Relaxed structures: P2/c ScNbO4(110) on Immm RbO(001)

2 cells of ScNbO4(110) on 3 of RbO(001), with [1-10] along [110]; the film is strained by +0.2% and −2.6% in the plane and +1.6% along its normal. The learned potential PET-MAD placed the film on the substrate, for up to three pairs of terminations. DFT then relaxed up to 6 Å on each side of the interface, with the rest of the substrate held and the rest of the film rigid, and the same atoms of each slab alone.

The interface (20 Nb, 116 O, 36 Rb and 20 Sc atoms), relaxed in r2SCAN+rVV10:
192
Lattice="4.14 5.951 0 -8.2801 5.951 0 0 0 56" pbc="T T F"
Rb -4.15 5.941 7.231
Rb -0.01 5.941 7.231
Rb 4.13 5.941 7.231
O -6.219 5.193 8.812
O -2.079 5.193 8.812
O 2.061 5.193 8.812
O -6.218 6.704 8.809
O -2.078 6.704 8.809
O 2.062 6.704 8.809
Rb -2.071 2.973 10.431
Rb 2.069 2.973 10.431
Rb -2.071 8.924 10.431
Rb -4.145 5.951 10.541
Rb -0.005 5.951 10.541
Rb 4.135 5.951 10.541
O -0.004 2.219 12.236
O -4.141 3.724 12.234
O -0.001 3.724 12.234
O -4.144 8.17 12.236
O -0.004 8.17 12.236
O -4.141 9.675 12.234
Rb -2.07 2.975 13.944
Rb 2.07 2.975 13.944
Rb -2.07 8.927 13.944
Rb 0 0 14.008
Rb -4.14 5.951 14.008
Rb 0 5.951 14.008
O -6.21 5.193 15.733
O -2.07 5.193 15.733
O 2.07 5.193 15.733
O -6.21 6.709 15.733
O -2.07 6.709 15.733
O 2.07 6.709 15.733
Rb 0 0 17.457
Rb -2.07 2.975 17.521
Rb 2.07 2.975 17.521
Rb -4.14 5.951 17.457
Rb 0 5.951 17.457
Rb -2.07 8.927 17.521
O 0 2.218 19.245
O -4.14 3.733 19.245
O 0 3.733 19.245
O -4.14 8.169 19.245
O 0 8.169 19.245
O -4.14 9.684 19.245
Rb 0 0 21.033
Rb -2.07 2.975 20.969
Rb 2.07 2.975 20.969
Rb -4.14 5.951 21.033
Rb 0 5.951 21.033
Rb -2.07 8.927 20.969
O -6.204 5.193 22.744
O -2.094 5.207 22.741
O 2.069 5.201 22.727
O -2.093 6.697 22.747
O 2.067 6.691 22.73
O -6.202 6.683 22.752
Rb -2.153 2.97 24.386
Rb -6.217 8.913 24.397
Rb -0.023 5.944 24.549
Rb -2.105 8.919 24.456
Rb -4.162 5.933 24.633
Rb -4.14 11.892 24.571
O -0.085 3.719 26.048
O -0.026 2.238 26.066
O -0.05 8.135 26.13
O -4.141 9.671 26.14
O -4.195 3.659 26.217
O -4.204 8.197 26.185
Rb -2.065 2.836 27.695
Rb 1.971 3.217 27.704
Rb -2.128 8.751 27.874
O -2.365 4.555 30.239
O -0.03 7.08 30.179
O -6.479 7.53 30.25
O -4.109 9.915 30.169
Sc -7.402 5.77 30.885
Sc -3.366 2.894 30.966
Nb -0.99 5.647 30.97
Nb -5.088 8.55 31.029
O 0.189 4.322 31.34
O -3.939 7.197 31.387
O -1.032 9.415 31.436
O 3.242 6.338 31.459
O -2.315 2.513 32.625
O -6.481 5.521 32.639
O -1.518 6.36 32.611
O -5.673 9.332 32.623
Nb 2.697 6.77 33.175
Nb -1.475 9.766 33.214
Sc 0.659 3.78 33.251
Sc -3.462 6.726 33.3
O 0.357 1.787 33.51
O -3.763 4.726 33.478
O 1.085 5.824 33.458
O -3.078 8.795 33.464
O 3.742 5.49 34.305
O -0.401 8.461 34.288
O -1.038 4.355 34.355
O -5.173 7.325 34.368
Nb -2.688 3.497 34.637
Nb -6.842 6.495 34.63
Sc -0.526 6.453 34.603
Sc -4.692 9.43 34.607
O -1.964 1.756 35.094
O -6.096 4.745 35.088
O 1.591 3.673 35.199
O -2.526 6.637 35.209
O -3.266 4.011 36.336
O -7.406 6.987 36.336
O 0.244 5.941 36.425
O -3.896 8.916 36.425
Sc -1.137 1.225 36.935
Sc -5.277 4.2 36.935
Nb 0.975 4.207 36.893
Nb -3.165 7.183 36.893
O -0.651 3.293 37.167
O 2.82 5.163 37.208
O -4.791 6.269 37.167
O -1.32 8.138 37.208
O 2.053 2.975 38.05
O -2.087 5.95 38.05
O 1.382 7.819 38.094
O -2.758 10.795 38.094
Sc -2.273 3.936 38.326
Sc -6.413 6.912 38.326
Nb -0.244 6.905 38.369
Nb -4.384 9.881 38.369
O 0.49 5.172 38.835
O -3.65 8.147 38.835
O -0.143 1.15 38.925
O -4.283 4.125 38.925
O -0.815 7.437 40.065
O -4.955 10.412 40.065
O -1.445 3.415 40.154
O -5.585 6.39 40.154
Nb -0.714 1.681 40.622
Nb -4.854 4.657 40.622
Sc 1.315 4.65 40.664
Sc -2.825 7.626 40.664
O 1.131 2.637 40.937
O -3.009 5.612 40.937
O 1.8 6.718 40.896
O -2.34 9.694 40.896
O -3.776 3.425 41.779
O -0.307 5.294 41.823
O -7.916 6.4 41.779
O -4.447 8.269 41.823
Nb -1.933 4.379 42.098
Nb -6.073 7.355 42.098
Sc 0.178 7.361 42.055
Sc -3.962 10.337 42.055
O -1.199 2.646 42.564
O -5.339 5.622 42.564
O 2.308 4.575 42.654
O -1.832 7.55 42.654
O -2.554 4.92 43.774
O -6.694 7.896 43.774
O 1 6.831 43.886
O -3.14 9.806 43.886
Nb 1.735 5.102 44.344
Nb -2.405 8.077 44.344
Sc -0.412 2.145 44.404
Sc -4.552 5.121 44.404
O 0.087 4.242 44.624
O -4.053 7.218 44.624
O 3.566 6.086 44.692
O -0.575 9.061 44.692
O -2.045 2.777 45.52
O -6.185 5.753 45.52
O -1.324 6.833 45.477
O -5.464 9.809 45.477
Sc -1.62 4.84 45.73
Sc -5.76 7.815 45.73
Nb 0.497 7.774 45.82
Nb -3.643 10.75 45.82
O 0.573 2.238 46.361
O -3.567 5.214 46.361
O 1.337 6.083 46.366
O -2.804 9.059 46.366
O -0.024 8.206 47.521
O -4.164 11.182 47.521
O -1.143 4.333 47.613
O -5.283 7.309 47.613
Nb 0.009 2.986 47.997
Nb -4.131 5.962 47.997
Sc 2.321 5.769 48.101
Sc -1.819 8.745 48.101
O 1.398 4.041 48.73
O -2.743 7.016 48.73
O -1 1.599 48.77
O -5.14 4.574 48.77

The strained slab of P2/c ScNbO4(110) alone (20 Nb, 80 O and 20 Sc atoms), relaxed in r2SCAN+rVV10:
120
Lattice="4.14 5.951 0 -8.2801 5.951 0 0 0 32" pbc="T T F"
O 0.017 6.988 6.711
O -4.123 9.964 6.711
O -2.379 4.546 6.764
O -6.519 7.522 6.764
Sc -3.286 2.807 7.377
Sc -7.426 5.782 7.377
Nb -0.996 5.606 7.487
Nb -5.136 8.582 7.488
O 0.15 4.262 7.896
O -3.99 7.238 7.896
O 3.213 6.341 7.987
O -0.927 9.317 7.987
O -2.325 2.5 9.138
O -6.465 5.476 9.138
O -1.544 6.346 9.129
O -5.684 9.322 9.129
Nb 2.677 6.762 9.692
Nb -1.463 9.738 9.692
Sc 0.656 3.753 9.768
Sc -3.484 6.728 9.768
O 0.352 1.763 10.031
O -3.788 4.738 10.031
O 1.075 5.809 9.985
O -3.065 8.784 9.985
O 3.739 5.473 10.812
O -0.401 8.448 10.812
O -1.051 4.341 10.877
O -5.191 7.317 10.877
Nb -2.706 3.49 11.143
Sc -0.554 6.44 11.095
Nb -6.846 6.466 11.143
Sc -4.694 9.415 11.095
O -1.965 1.756 11.61
O -6.105 4.732 11.61
O 1.59 3.663 11.723
O -2.55 6.638 11.723
O -3.273 4.009 12.844
O -7.413 6.985 12.844
O 0.237 5.938 12.932
O -3.903 8.914 12.932
Sc -1.144 1.223 13.442
Sc -5.284 4.198 13.442
Nb 0.968 4.205 13.4
Nb -3.172 7.18 13.4
O -0.658 3.291 13.674
O 2.813 5.16 13.715
O -4.798 6.266 13.674
O -1.327 8.136 13.715
O 2.045 2.973 14.557
O -2.095 5.948 14.557
O 1.375 7.817 14.601
O -2.765 10.793 14.601
Sc -2.28 3.934 14.834
Sc -6.42 6.909 14.834
Nb -0.251 6.903 14.876
Nb -4.391 9.878 14.876
O 0.483 5.17 15.342
O -3.657 8.145 15.342
O -0.15 1.147 15.432
O -4.29 4.123 15.432
O -0.822 7.434 16.572
O -4.962 10.41 16.572
O -1.452 3.412 16.661
O -5.592 6.388 16.661
Nb -0.721 1.679 17.129
Nb -4.861 4.654 17.129
Sc 1.308 4.648 17.171
Sc -2.833 7.623 17.171
O 1.124 2.634 17.444
O -3.016 5.61 17.444
O 1.793 6.716 17.403
O -2.347 9.692 17.403
O -3.784 3.422 18.286
O -0.314 5.291 18.33
O -7.924 6.398 18.286
O -4.454 8.267 18.33
Nb -1.94 4.377 18.605
Nb -6.08 7.352 18.605
Sc 0.171 7.359 18.562
Sc -3.969 10.334 18.562
O -1.206 2.644 19.071
O -5.346 5.619 19.071
O 2.301 4.572 19.161
O -1.839 7.548 19.161
O -2.561 4.918 20.281
O -6.701 7.894 20.281
O 0.993 6.828 20.393
O -3.147 9.804 20.393
Sc -0.419 2.143 20.912
Sc -4.559 5.118 20.912
Nb 1.728 5.099 20.851
Nb -2.412 8.075 20.851
O 0.08 4.24 21.131
O -4.06 7.215 21.131
O 3.558 6.083 21.2
O -0.582 9.059 21.2
O -2.052 2.775 22.027
O -6.192 5.75 22.027
O -1.331 6.831 21.984
O -5.471 9.807 21.984
Sc -1.627 4.837 22.237
Sc -5.767 7.813 22.237
Nb 0.49 7.772 22.327
Nb -3.65 10.747 22.327
O 0.566 2.236 22.868
O -3.574 5.211 22.868
O 1.329 6.081 22.873
O -2.811 9.057 22.873
O -0.031 8.204 24.028
O -4.171 11.179 24.028
O -1.15 4.331 24.12
O -5.29 7.306 24.12
Nb 0.002 2.984 24.504
Nb -4.138 5.959 24.504
Sc 2.314 5.767 24.608
Sc -1.826 8.743 24.608
O 1.39 4.038 25.237
O -2.75 7.014 25.237
O -1.008 1.596 25.278
O -5.148 4.572 25.278
